Relaxed structures from a DFT study of gaseous InMe2(NHMe); name: dimethyl(methylamido)indium

They can include metastable forms and fragments. An ion may have rearranged or come apart. Learned potentials proposed many of the starting structures.

The neutral form of InMe2(NHMe) (3 C, 10 H, 1 In and 1 N atoms, singlet), relaxed in ωB97X-D3(BJ):
15
pbc="F F F"
In -0.231 0.11 0.633
C 0.061 1.299 2.388
H -0.613 1.003 3.205
H 1.1 1.202 2.74
H -0.117 2.361 2.158
C -1.643 -1.425 0.156
H -2.231 -1.732 1.033
H -1.122 -2.309 -0.244
H -2.339 -1.068 -0.62
C 1.081 -0.143 -2.175
N 1.056 0.501 -0.875
H 2.039 -0.659 -2.382
H 0.29 -0.908 -2.228
H 0.901 0.56 -3.011
H 1.769 1.208 -0.778

The cation of InMe2(NHMe) (3 C, 10 H, 1 In and 1 N atoms, charge +1, doublet), relaxed in ωB97X-D3(BJ):
15
pbc="F F F"
In -0.509 -0.001 0.938
C 0.167 1.354 2.385
H -0.42 1.27 3.309
H 1.225 1.151 2.613
H 0.08 2.38 1.997
C -1.655 -1.515 0.054
H -2.421 -1.879 0.751
H -1.005 -2.357 -0.23
H -2.152 -1.129 -0.849
C 0.992 -0.13 -2.095
N 0.95 0.483 -0.804
H 1.995 -0.565 -2.274
H 0.222 -0.905 -2.198
H 0.862 0.641 -2.882
H 1.671 1.202 -0.714

The anion of InMe2(NHMe) (3 C, 10 H, 1 In and 1 N atoms, charge -1, doublet), relaxed in ωB97X-D3(BJ):
15
pbc="F F F"
In 0.301 -0.385 0.826
C -0.021 1.2 2.345
H -0.371 0.779 3.303
H 0.909 1.762 2.538
H -0.782 1.912 1.976
C -1.594 -1.344 0.18
H -2.134 -1.776 1.041
H -1.417 -2.151 -0.551
H -2.244 -0.585 -0.294
C 1.11 -0.122 -2.152
N 1.011 0.631 -0.917
H 1.904 -0.905 -2.173
H 0.157 -0.65 -2.337
H 1.282 0.526 -3.04
H 1.89 1.109 -0.743
